Relaxed surfaces of CoPt4 (I4/mmm)

Miller indices refer to the conventional cell with roughly a = 2.7 Å, c = 19.3 Å. A slab's termination, or an adsorbate's site, needn't be the most stable one. Unless it was free, the lattice is the bulk crystal's, which may come from another functional.

A (105) slab (10 Co and 40 Pt atoms), relaxed in PBEsol:
50
Lattice="2.7175 0 0 0 23.5577 0 0 0 23.2967" pbc="T T F"
Pt 1.359 5.357 7.176
Pt 0 7.796 7.158
Pt 1.359 10.189 7.208
Pt 0 17.135 7.176
Pt 1.359 19.575 7.158
Pt 0 21.968 7.208
Pt 1.359 0.838 7.277
Co 0 3.042 7.339
Pt 0 12.617 7.277
Co 1.359 14.82 7.339
Co 0 1.533 9.39
Pt 1.359 3.768 9.361
Pt 0 6.248 9.426
Co 1.359 13.312 9.39
Pt 0 15.547 9.361
Pt 1.359 18.027 9.426
Pt 1.359 8.677 9.471
Pt 0 11.096 9.547
Pt 0 20.456 9.471
Pt 1.359 22.875 9.547
Pt 1.359 2.196 11.526
Pt 0 13.975 11.526
Co 0 0 11.648
Pt 0 4.663 11.626
Co 1.359 11.779 11.648
Pt 1.359 16.442 11.626
Pt 1.359 7.116 11.67
Pt 0 18.895 11.67
Pt 0 9.583 11.77
Pt 1.359 21.362 11.77
Pt 1.359 0.683 13.749
Pt 0 12.461 13.749
Pt 0 3.102 13.825
Pt 1.359 14.881 13.825
Pt 1.359 5.531 13.87
Pt 0 8.011 13.936
Co 1.359 10.246 13.907
Pt 0 17.31 13.87
Pt 1.359 19.79 13.936
Co 0 22.024 13.907
Co 1.359 8.737 15.957
Pt 0 10.941 16.019
Co 0 20.516 15.957
Pt 1.359 22.72 16.019
Pt 0 1.59 16.089
Pt 1.359 3.983 16.139
Pt 0 6.422 16.121
Pt 1.359 13.369 16.089
Pt 0 15.762 16.139
Pt 1.359 18.201 16.121

A (102) slab (8 Co and 32 Pt atoms), relaxed in PBEsol:
40
Lattice="2.7175 0 0 0 19.9972 0 0 0 24.3263" pbc="T T F"
Pt 1.359 17.922 7.42
Pt 1.359 0.611 7.515
Pt 0 2.904 7.488
Co 1.359 9.416 7.784
Pt 0 15.653 7.979
Pt 0 7.362 8.272
Pt 1.359 13.392 8.585
Pt 1.359 5.013 8.814
Pt 0 11.038 9.144
Co 0 19.248 9.205
Pt 0 2.845 9.995
Co 1.359 8.808 10.035
Pt 1.359 17.202 9.996
Pt 0 14.88 10.616
Pt 1.359 0.623 10.819
Pt 0 6.713 10.855
Pt 1.359 12.541 11.148
Pt 1.359 4.474 11.699
Co 0 18.58 11.707
Pt 0 10.173 11.775
Pt 0 2.2 12.626
Co 1.359 8.091 12.617
Pt 1.359 16.497 12.55
Pt 0 14.129 13.177
Pt 0 6.05 13.506
Pt 1.359 19.957 13.469
Pt 1.359 11.79 13.709
Pt 1.359 3.828 14.33
Pt 0 9.468 14.329
Co 0 17.862 14.289
Co 1.359 7.422 15.12
Pt 1.359 15.633 15.181
Pt 0 1.66 15.51
Pt 0 13.278 15.74
Pt 1.359 19.309 16.053
Pt 1.359 11.018 16.346
Co 0 17.254 16.54
Pt 1.359 3.768 16.837
Pt 0 6.061 16.811
Pt 0 8.748 16.905

A (110) slab (12 Co and 48 Pt atoms), relaxed in PBEsol:
60
Lattice="3.8431 0 0 0 19.2445 0 0 0 23.8276" pbc="T T F"
Pt 1.922 3.819 7.111
Pt 0 5.803 7.111
Pt 0 13.441 7.111
Pt 1.922 15.425 7.111
Pt 0 1.797 7.173
Pt 1.922 7.826 7.173
Pt 1.922 11.419 7.173
Pt 0 17.448 7.173
Co 1.922 0 7.283
Co 0 9.622 7.283
Co 0 0 8.991
Pt 0 3.809 9.017
Pt 1.922 5.813 9.017
Co 1.922 9.622 8.991
Pt 1.922 13.432 9.017
Pt 0 15.435 9.017
Pt 1.922 1.765 9.055
Pt 0 7.857 9.055
Pt 0 11.387 9.055
Pt 1.922 17.48 9.055
Pt 1.922 3.807 10.947
Pt 0 5.815 10.947
Pt 0 13.43 10.947
Pt 1.922 15.437 10.947
Co 1.922 0 10.993
Pt 0 1.76 10.953
Pt 1.922 7.862 10.953
Co 0 9.622 10.993
Pt 1.922 11.382 10.953
Pt 0 17.484 10.953
Co 0 0 12.834
Co 1.922 9.622 12.834
Pt 1.922 1.76 12.875
Pt 0 3.807 12.88
Pt 1.922 5.815 12.88
Pt 0 7.862 12.875
Pt 0 11.382 12.875
Pt 1.922 13.43 12.88
Pt 0 15.437 12.88
Pt 1.922 17.484 12.875
Co 1.922 0 14.836
Pt 0 1.765 14.773
Pt 1.922 3.809 14.811
Pt 0 5.813 14.811
Pt 1.922 7.857 14.773
Co 0 9.622 14.836
Pt 1.922 11.387 14.773
Pt 0 13.432 14.811
Pt 1.922 15.435 14.811
Pt 0 17.48 14.773
Co 0 0 16.545
Co 1.922 9.622 16.545
Pt 1.922 1.797 16.655
Pt 0 3.819 16.717
Pt 1.922 5.803 16.717
Pt 0 7.826 16.655
Pt 0 11.419 16.655
Pt 1.922 13.441 16.717
Pt 0 15.425 16.717
Pt 1.922 17.448 16.655

A (001) slab (2 Co and 8 Pt atoms, net moment 0.1 μB), relaxed in PBEsol with the first 4 atoms held:
10
Lattice="2.7175 0 0 0 2.7175 0 0 0 31.4204" pbc="T T F"
Pt 0 0 12.661
Pt 1.359 1.359 14.688
Pt 0 0 16.732
Co 1.359 1.359 18.486
Pt 1.359 1.359 7.145
Co 0 0 8.845
Pt 1.359 1.359 10.616
Pt 0 0 20.249
Pt 1.359 1.359 22.288
Pt 0 0 24.261

A (104) slab (10 Co and 40 Pt atoms), relaxed in PBEsol:
50
Lattice="2.7175 0 0 0 22.1021 0 0 0 25.8643" pbc="T T F"
Pt 1.359 16.105 7.209
Pt 0 13.741 7.417
Co 1.359 11.563 7.845
Pt 0 9.4 8.008
Pt 1.359 7.026 8.146
Pt 0 4.675 8.28
Pt 1.359 2.283 8.494
Co 0 0.035 8.851
Pt 0 17.607 9.008
Pt 1.359 19.988 8.966
Pt 1.359 15.001 9.554
Pt 0 12.494 9.787
Co 1.359 10.309 10.049
Pt 0 8.15 10.433
Pt 1.359 5.753 10.536
Pt 0 3.352 10.679
Pt 1.359 0.896 10.816
Co 0 20.763 11.033
Pt 1.359 18.549 11.326
Pt 0 16.152 11.594
Pt 1.359 13.687 11.875
Pt 0 11.193 12.123
Co 1.359 9.028 12.48
Pt 0 6.857 12.77
Pt 1.359 4.403 12.858
Pt 0 1.971 13.007
Pt 1.359 21.62 13.095
Co 0 19.449 13.385
Pt 1.359 17.283 13.741
Pt 0 14.788 13.986
Pt 1.359 12.323 14.27
Pt 0 9.928 14.539
Co 1.359 7.713 14.831
Pt 0 5.478 15.049
Pt 1.359 3.023 15.186
Pt 0 0.621 15.328
Pt 1.359 20.327 15.431
Co 0 18.167 15.815
Pt 1.359 15.982 16.077
Pt 0 13.477 16.309
Pt 0 8.487 16.9
Pt 1.359 10.868 16.856
Co 1.359 6.337 17.014
Pt 0 4.09 17.371
Pt 1.359 1.699 17.584
Pt 0 21.45 17.719
Pt 1.359 19.076 17.857
Co 0 16.913 18.019
Pt 1.359 14.733 18.447
Pt 0 12.371 18.653

A (103) slab (10 Co and 40 Pt atoms), relaxed in PBEsol:
50
Lattice="2.7175 0 0 0 20.9 0 0 0 26.731" pbc="T T F"
Co 0 20.617 7.408
Pt 1.359 18.529 7.702
Pt 0 8.147 7.832
Pt 1.359 5.814 8.132
Pt 0 16.196 8.111
Pt 0 3.531 8.534
Pt 1.359 13.877 8.551
Pt 1.359 1.162 8.925
Pt 0 11.522 9.044
Co 0 19.79 9.608
Co 1.359 9.355 9.663
Pt 1.359 17.637 10.235
Pt 0 7.187 10.278
Pt 0 15.248 10.638
Pt 1.359 4.789 10.68
Pt 0 2.415 11.061
Pt 1.359 12.872 11.092
Pt 1.359 0.01 11.502
Pt 0 10.471 11.555
Co 1.359 8.328 12.139
Co 0 18.763 12.124
Pt 0 6.167 12.719
Pt 1.359 16.616 12.694
Pt 0 14.21 13.125
Pt 1.359 3.761 13.173
Pt 0 1.389 13.558
Pt 1.359 11.839 13.606
Pt 0 9.434 14.038
Pt 1.359 19.882 14.012
Co 1.359 7.287 14.607
Co 0 17.722 14.592
Pt 0 5.14 15.23
Pt 1.359 15.579 15.176
Pt 0 13.177 15.639
Pt 1.359 2.735 15.67
Pt 0 0.361 16.051
Pt 1.359 10.802 16.093
Pt 0 8.413 16.496
Pt 1.359 18.862 16.453
Co 1.359 6.26 17.123
Co 0 16.694 17.067
Pt 1.359 14.526 17.686
Pt 0 3.988 17.806
Pt 1.359 1.619 18.197
Pt 0 12.172 18.181
Pt 1.359 9.853 18.62
Pt 0 20.236 18.599
Pt 1.359 17.902 18.899
Pt 0 7.52 19.029
Co 1.359 5.433 19.323

A (107) slab (12 Co and 48 Pt atoms), relaxed in PBEsol with the first 24 atoms held:
60
Lattice="2.7175 0 0 0 27.0591 0 0 0 25.3453" pbc="T T F"
Pt 1.359 2.202 10.505
Pt 0 15.732 10.505
Pt 0 4.611 10.975
Pt 1.359 18.141 10.975
Pt 1.359 7.008 11.434
Pt 0 20.537 11.434
Pt 0 9.417 11.904
Pt 1.359 22.946 11.904
Co 1.359 11.619 12.171
Co 0 25.149 12.171
Pt 1.359 0.292 12.437
Pt 0 13.822 12.437
Pt 0 2.701 12.908
Pt 1.359 16.23 12.908
Pt 1.359 5.098 13.366
Pt 0 18.627 13.366
Pt 0 7.507 13.837
Pt 1.359 21.036 13.837
Co 1.359 9.709 14.104
Co 0 23.238 14.104
Pt 0 11.911 14.37
Pt 1.359 25.441 14.37
Pt 0 0.791 14.841
Pt 1.359 14.32 14.841
Pt 0 8.641 7.226
Pt 1.359 22.171 7.226
Pt 1.359 10.933 7.556
Pt 0 24.463 7.556
Pt 0 13.247 8.018
Pt 1.359 26.777 8.018
Co 0 1.86 8.4
Co 1.359 15.389 8.4
Pt 1.359 4.125 8.601
Pt 0 17.655 8.601
Pt 0 6.497 8.879
Pt 1.359 20.027 8.879
Pt 1.359 8.866 9.539
Pt 0 22.396 9.539
Pt 0 11.307 9.992
Pt 1.359 24.836 9.992
Co 1.359 13.524 10.217
Co 0 27.053 10.217
Pt 1.359 3.164 15.272
Pt 0 16.693 15.272
Pt 0 5.601 15.725
Pt 1.359 19.131 15.725
Co 1.359 7.893 15.986
Co 0 21.422 15.986
Pt 0 10.097 16.396
Pt 1.359 23.627 16.396
Pt 1.359 12.452 16.813
Pt 0 25.981 16.813
Pt 1.359 1.246 17.267
Pt 0 14.775 17.267
Pt 0 3.628 17.635
Pt 1.359 17.157 17.635
Co 1.359 5.855 17.842
Co 0 19.384 17.842
Pt 0 7.959 18.116
Pt 1.359 21.489 18.116

A (103) slab (10 Co and 40 Pt atoms), relaxed in PBEsol with the first 18 atoms held:
50
Lattice="2.7175 0 0 0 20.9 0 0 0 26.1639" pbc="T T F"
Pt 1.359 2.145 10.98
Pt 0 12.595 10.98
Co 0 0 11.547
Co 1.359 10.45 11.547
Pt 0 8.305 12.114
Pt 1.359 18.755 12.114
Pt 1.359 5.893 12.568
Pt 0 16.343 12.568
Pt 0 3.497 13.029
Pt 1.359 13.947 13.029
Pt 1.359 1.085 13.482
Pt 0 11.535 13.482
Co 1.359 9.39 14.05
Co 0 19.84 14.05
Pt 0 7.245 14.617
Pt 1.359 17.695 14.617
Pt 1.359 4.833 15.07
Pt 0 15.283 15.07
Pt 0 10.224 7.238
Pt 1.359 20.674 7.238
Pt 1.359 7.877 7.54
Pt 0 18.327 7.54
Pt 0 5.581 7.977
Pt 1.359 16.031 7.977
Pt 1.359 3.226 8.486
Pt 0 13.676 8.486
Co 0 1.036 9.065
Co 1.359 11.486 9.065
Pt 0 9.318 9.68
Pt 1.359 19.768 9.68
Pt 1.359 6.923 10.081
Pt 0 17.373 10.081
Pt 0 4.555 10.532
Pt 1.359 15.005 10.532
Pt 0 2.453 15.518
Pt 1.359 12.903 15.518
Pt 1.359 0.055 15.934
Pt 0 10.505 15.934
Co 1.359 8.345 16.536
Co 0 18.795 16.536
Pt 0 6.091 17.193
Pt 1.359 16.541 17.193
Pt 1.359 3.743 17.619
Pt 0 14.193 17.619
Pt 0 1.446 18.051
Pt 1.359 11.896 18.051
Pt 0 9.573 18.458
Pt 1.359 20.023 18.458
Co 1.359 7.493 18.746
Co 0 17.943 18.746

A (107) slab (12 Co and 48 Pt atoms), relaxed in PBEsol:
60
Lattice="2.7175 0 0 0 27.0591 0 0 0 25.3574" pbc="T T F"
Pt 1.359 3.352 7.222
Pt 0 16.882 7.222
Pt 0 5.666 7.602
Pt 1.359 19.196 7.602
Co 1.359 7.769 8.001
Co 0 21.299 8.001
Pt 0 10.032 8.188
Pt 1.359 23.562 8.188
Pt 1.359 12.411 8.521
Pt 0 25.94 8.521
Pt 1.359 1.223 8.834
Pt 0 14.753 8.834
Pt 0 3.632 9.567
Pt 1.359 17.161 9.567
Co 1.359 5.883 9.798
Co 0 19.412 9.798
Pt 0 8.088 10.115
Pt 1.359 21.618 10.115
Pt 1.359 10.524 10.547
Pt 0 24.054 10.547
Pt 0 12.926 10.918
Pt 1.359 26.455 10.918
Pt 0 1.736 11.416
Pt 1.359 15.266 11.416
Co 1.359 3.935 11.752
Co 0 17.464 11.752
Pt 0 6.152 12.001
Pt 1.359 19.681 12.001
Pt 1.359 8.574 12.476
Pt 0 22.104 12.476
Pt 0 11.001 12.882
Pt 1.359 24.53 12.882
Pt 1.359 13.423 13.356
Pt 0 26.953 13.356
Co 1.359 2.111 13.606
Co 0 15.64 13.606
Pt 0 4.309 13.941
Pt 1.359 17.839 13.941
Pt 1.359 6.649 14.439
Pt 0 20.178 14.439
Pt 0 9.051 14.81
Pt 1.359 22.58 14.81
Pt 1.359 11.487 15.242
Pt 0 25.016 15.242
Co 1.359 0.163 15.559
Co 0 13.692 15.559
Pt 0 2.414 15.79
Pt 1.359 15.943 15.79
Pt 1.359 4.822 16.524
Pt 0 18.352 16.524
Pt 0 7.164 16.837
Pt 1.359 20.694 16.837
Pt 1.359 9.543 17.169
Pt 0 23.072 17.169
Co 0 11.805 17.357
Co 1.359 25.335 17.357
Pt 0 0.379 17.756
Pt 1.359 13.909 17.756
Pt 1.359 2.693 18.135
Pt 0 16.223 18.135

A (101) slab (8 Co and 32 Pt atoms), relaxed in PBEsol with the first 16 atoms held:
40
Lattice="2.7175 0 0 0 19.4354 0 0 0 25.4734" pbc="T T F"
Pt 1.359 5.197 10.86
Pt 0 14.915 10.86
Co 1.359 8.958 11.391
Co 0 18.675 11.391
Pt 0 3 11.922
Pt 1.359 12.718 11.922
Pt 0 7.031 12.492
Pt 1.359 16.749 12.492
Pt 1.359 0.787 12.982
Pt 0 10.504 12.982
Pt 1.359 4.817 13.551
Pt 0 14.535 13.551
Co 1.359 8.578 14.082
Co 0 18.296 14.082
Pt 0 2.621 14.613
Pt 1.359 12.338 14.613
Pt 1.359 0.785 7.277
Pt 1.359 17.475 7.282
Pt 0 15.268 8.129
Pt 0 2.854 8.239
Pt 1.359 5.119 8.364
Co 1.359 9.254 9.034
Co 0 18.991 8.964
Pt 1.359 13.154 9.172
Pt 0 7.268 9.675
Pt 1.359 17.074 9.887
Pt 0 10.981 10.209
Pt 1.359 1.297 10.274
Pt 0 6.52 15.199
Pt 1.359 16.272 15.264
Pt 0 10.18 15.586
Pt 1.359 0.55 15.798
Pt 0 14.099 16.302
Co 0 17.999 16.44
Co 1.359 8.262 16.509
Pt 0 2.698 17.11
Pt 1.359 4.963 17.233
Pt 1.359 11.985 17.345
Pt 0 7.032 18.195
Pt 0 9.778 18.191

A (001) slab (2 Co and 8 Pt atoms), relaxed in PBEsol:
10
Lattice="2.7175 0 0 0 2.7175 0 0 0 31.4376" pbc="T T F"
Pt 1.359 1.359 7.162
Pt 0 0 9.16
Co 1.359 1.359 10.905
Pt 0 0 12.663
Pt 1.359 1.359 14.707
Pt 0 0 16.731
Pt 1.359 1.359 18.774
Co 0 0 20.532
Pt 1.359 1.359 22.278
Pt 0 0 24.276

A (111) slab (12 Co and 48 Pt atoms), relaxed in PBEsol:
60
Lattice="3.8431 0 0 1.9215 19.3402 0 0 0 25.4908" pbc="T T F"
Pt 1.922 15.655 7.236
Pt 3.843 17.57 7.467
Co 1.922 19.293 7.725
Pt 1.922 1.741 7.766
Pt 3.843 3.769 7.875
Pt 1.922 5.749 8.053
Pt 3.843 7.764 8.298
Co 1.922 9.551 8.577
Pt 3.843 11.35 8.627
Pt 1.922 13.304 8.674
Pt 3.843 15.251 8.973
Pt 1.922 17.383 9.347
Co 3.843 19.154 9.457
Pt 3.843 1.554 9.641
Pt 1.922 3.585 9.772
Pt 3.843 5.582 9.945
Pt 1.922 7.624 10.168
Co 3.843 9.396 10.271
Pt 1.922 11.163 10.497
Pt 3.843 13.177 10.689
Pt 1.922 15.145 10.918
Pt 3.843 17.186 11.202
Co 1.922 18.948 11.404
Pt 1.922 1.37 11.538
Pt 3.843 3.405 11.7
Pt 1.922 5.401 11.864
Pt 3.843 7.443 12.048
Co 1.922 9.196 12.259
Pt 3.843 10.955 12.389
Pt 1.922 12.981 12.631
Pt 3.843 14.98 12.86
Pt 1.922 17.006 13.103
Co 3.843 18.765 13.232
Pt 3.843 1.178 13.443
Pt 1.922 3.22 13.626
Pt 3.843 5.216 13.791
Pt 1.922 7.251 13.952
Co 3.843 9.013 14.087
Pt 1.922 10.775 14.289
Pt 3.843 12.817 14.574
Pt 1.922 14.784 14.802
Pt 3.843 16.798 14.994
Co 1.922 18.565 15.22
Pt 1.922 0.997 15.323
Pt 3.843 3.038 15.545
Pt 1.922 5.036 15.719
Pt 3.843 7.067 15.849
Co 1.922 8.807 16.034
Pt 3.843 10.578 16.144
Pt 1.922 12.71 16.518
Pt 3.843 14.657 16.817
Pt 1.922 16.611 16.864
Co 3.843 18.41 16.913
Pt 3.843 0.857 17.193
Pt 1.922 2.871 17.438
Pt 3.843 4.852 17.616
Pt 1.922 6.879 17.725
Co 3.843 8.667 17.766
Pt 1.922 10.391 18.024
Pt 3.843 12.306 18.255
